Relaxed structures: Fm-3m Cu(100) on C2221 Y3TaO7(010)

9 cells of Cu(100) on 1 of Y3TaO7(010), with [01-1] along [001]; the film is strained by −1.6% and −1.9% in the plane and +2.2% along its normal. The learned potential PET-MAD placed the film on the substrate, for up to three pairs of terminations. DFT then relaxed up to 6 Å on each side of the interface, with the rest of the substrate held and the rest of the film rigid, and the same atoms of each slab alone.

The interface (Cu63O56Ta8Y24), relaxed in r2SCAN+rVV10:
151
Lattice="7.4245 0 0 0 7.4513 0 0 0 50.4" pbc="T T F"
O 1.857 7.445 7.696
Y 1.898 1.614 8.974
Y 1.816 5.825 8.977
O 1.857 3.72 9.723
O 3.884 1.573 10.023
O 7.311 1.581 9.983
O 3.827 5.861 9.988
O 7.254 5.867 10.03
O 1.857 7.448 10.599
Ta 3.769 0.025 11.161
Y 0.109 3.518 11.245
Y 3.6 3.925 11.25
Ta 7.372 7.423 11.162
O 5.569 7.449 11.93
O 5.569 3.727 12.34
O 0.178 1.525 12.535
O 3.531 5.932 12.54
O 3.42 1.295 12.623
O 1.853 3.727 12.603
O 0.297 6.171 12.632
Y 5.521 1.727 13.638
Y 5.618 5.725 13.636
Y 1.804 1.944 14.004
Y 1.91 5.505 14.008
O 5.568 0 15.004
O 1.856 0 15.106
O 7.117 2.353 15.122
O 4.02 5.098 15.122
O 3.9 2.202 15.169
O 7.236 5.249 15.169
O 1.856 3.726 15.753
Y 3.712 0.195 16.457
Ta 0 3.718 16.457
Ta 3.712 3.733 16.457
Y 0 7.256 16.457
O 5.568 3.726 17.162
O 3.524 2.202 17.745
O 0.188 5.249 17.745
O 5.568 0 17.808
O 0.308 2.353 17.792
O 3.405 5.098 17.792
O 1.856 0 17.91
Y 5.622 1.991 18.89
Y 5.515 5.46 18.89
Y 1.91 1.735 19.258
Y 1.802 5.716 19.258
O 5.568 3.726 20.238
O 1.856 3.726 20.339
O 4.02 1.372 20.355
O 7.236 1.524 20.402
O 3.9 5.928 20.402
O 7.117 6.079 20.355
O 1.856 0 20.986
Ta 3.712 0.008 21.69
Y 0 3.531 21.69
Y 3.712 3.921 21.69
Ta 0 7.444 21.69
O 5.568 0 22.395
O 3.405 1.372 23.025
O 0.188 1.524 22.978
O 5.568 3.726 23.041
O 3.524 5.928 22.978
O 0.308 6.079 23.025
O 1.856 3.726 23.143
Y 5.515 1.779 24.113
Y 5.624 5.671 24.116
Y 1.801 2.009 24.512
Y 1.912 5.441 24.513
O 5.573 0.001 25.47
O 7.118 2.458 25.514
O 4.021 5.006 25.533
O 3.893 2.208 25.602
O 7.247 5.239 25.599
O 1.86 7.45 25.75
O 1.859 3.723 26.273
Y 3.827 0.236 26.83
Y 7.319 7.212 26.835
Ta 0.033 3.695 26.999
Ta 3.682 3.751 27.006
O 5.571 3.722 27.609
O 0.168 2.138 28.121
O 3.639 2.118 28.163
O 0.085 5.327 28.155
O 3.545 5.281 28.154
O 5.572 7.441 28.246
Y 5.636 1.968 29.186
Y 5.515 5.467 29.189
O 5.731 3.72 30.461
Cu 2.036 1.171 31.942
Cu 4.435 3.656 31.9
Cu 7.042 3.658 31.882
Cu 2.033 6.137 31.944
Cu 4.508 1.125 31.999
Cu 6.982 1.132 31.988
Cu 2.027 3.655 31.955
Cu 4.497 6.185 32.02
Cu 6.978 6.185 31.995
Cu 0.784 2.421 33.716
Cu 3.275 2.42 33.722
Cu 5.744 2.425 33.736
Cu 0.783 4.891 33.719
Cu 3.27 4.889 33.729
Cu 5.744 4.887 33.742
Cu 0.815 7.382 33.753
Cu 3.243 7.384 33.766
Cu 5.748 7.383 33.786
Cu 2.029 1.187 35.558
Cu 4.502 1.177 35.557
Cu 6.987 1.177 35.557
Cu 2.029 3.655 35.554
Cu 4.504 3.655 35.554
Cu 6.982 3.655 35.554
Cu 2.029 6.125 35.56
Cu 4.5 6.135 35.557
Cu 6.987 6.135 35.559
Cu 0.793 2.414 37.387
Cu 3.268 2.414 37.387
Cu 5.743 2.414 37.387
Cu 0.793 4.897 37.387
Cu 3.268 4.897 37.387
Cu 5.743 4.897 37.387
Cu 0.793 7.381 37.387
Cu 3.268 7.381 37.387
Cu 5.743 7.381 37.387
Cu 2.031 1.173 39.184
Cu 4.506 1.173 39.184
Cu 6.981 1.173 39.184
Cu 2.031 3.656 39.184
Cu 4.506 3.656 39.184
Cu 6.981 3.656 39.184
Cu 2.031 6.14 39.184
Cu 4.506 6.14 39.184
Cu 6.981 6.14 39.184
Cu 0.793 2.412 40.998
Cu 3.267 2.412 40.998
Cu 5.742 2.412 40.998
Cu 0.793 4.896 40.998
Cu 3.267 4.896 40.998
Cu 5.742 4.896 40.998
Cu 0.793 7.38 40.998
Cu 3.267 7.38 40.998
Cu 5.742 7.38 40.998
Cu 2.031 1.171 42.759
Cu 4.506 1.171 42.759
Cu 6.981 1.171 42.759
Cu 2.031 3.654 42.759
Cu 4.506 3.654 42.759
Cu 6.981 3.654 42.759
Cu 2.031 6.138 42.759
Cu 4.506 6.138 42.759
Cu 6.981 6.138 42.759

The strained slab of Fm-3m Cu(100) alone (Cu63), relaxed in r2SCAN+rVV10:
63
Lattice="7.4245 0 0 0 7.4513 0 0 0 24" pbc="T T F"
Cu 2.045 1.162 6.582
Cu 4.52 1.159 6.582
Cu 6.995 1.163 6.582
Cu 2.036 3.645 6.582
Cu 4.511 3.643 6.582
Cu 6.985 3.647 6.582
Cu 2.037 6.129 6.582
Cu 4.512 6.127 6.582
Cu 6.987 6.131 6.582
Cu 0.802 2.404 8.353
Cu 3.277 2.402 8.353
Cu 5.752 2.403 8.353
Cu 0.799 4.888 8.353
Cu 3.274 4.886 8.353
Cu 5.749 4.887 8.353
Cu 0.803 7.372 8.353
Cu 3.278 7.37 8.353
Cu 5.753 7.371 8.353
Cu 2.04 1.161 10.173
Cu 4.514 1.161 10.173
Cu 6.989 1.162 10.173
Cu 2.038 3.645 10.173
Cu 4.513 3.645 10.173
Cu 6.988 3.646 10.173
Cu 2.039 6.129 10.173
Cu 4.514 6.129 10.174
Cu 6.989 6.13 10.173
Cu 0.802 2.403 12.002
Cu 3.277 2.403 12.002
Cu 5.751 2.403 12.002
Cu 0.802 4.887 12.002
Cu 3.277 4.887 12.002
Cu 5.751 4.887 12.002
Cu 0.802 7.371 12.002
Cu 3.277 7.371 12.002
Cu 5.751 7.371 12.002
Cu 2.04 1.162 13.799
Cu 4.515 1.162 13.799
Cu 6.99 1.162 13.799
Cu 2.04 3.646 13.799
Cu 4.515 3.646 13.799
Cu 6.99 3.646 13.799
Cu 2.04 6.13 13.799
Cu 4.515 6.13 13.799
Cu 6.99 6.13 13.799
Cu 0.801 2.402 15.613
Cu 3.276 2.402 15.613
Cu 5.751 2.402 15.613
Cu 0.801 4.886 15.613
Cu 3.276 4.886 15.613
Cu 5.751 4.886 15.613
Cu 0.801 7.37 15.613
Cu 3.276 7.37 15.613
Cu 5.751 7.37 15.613
Cu 2.04 1.16 17.374
Cu 4.514 1.16 17.374
Cu 6.989 1.16 17.374
Cu 2.04 3.644 17.374
Cu 4.514 3.644 17.374
Cu 6.989 3.644 17.374
Cu 2.04 6.128 17.374
Cu 4.514 6.128 17.374
Cu 6.989 6.128 17.374
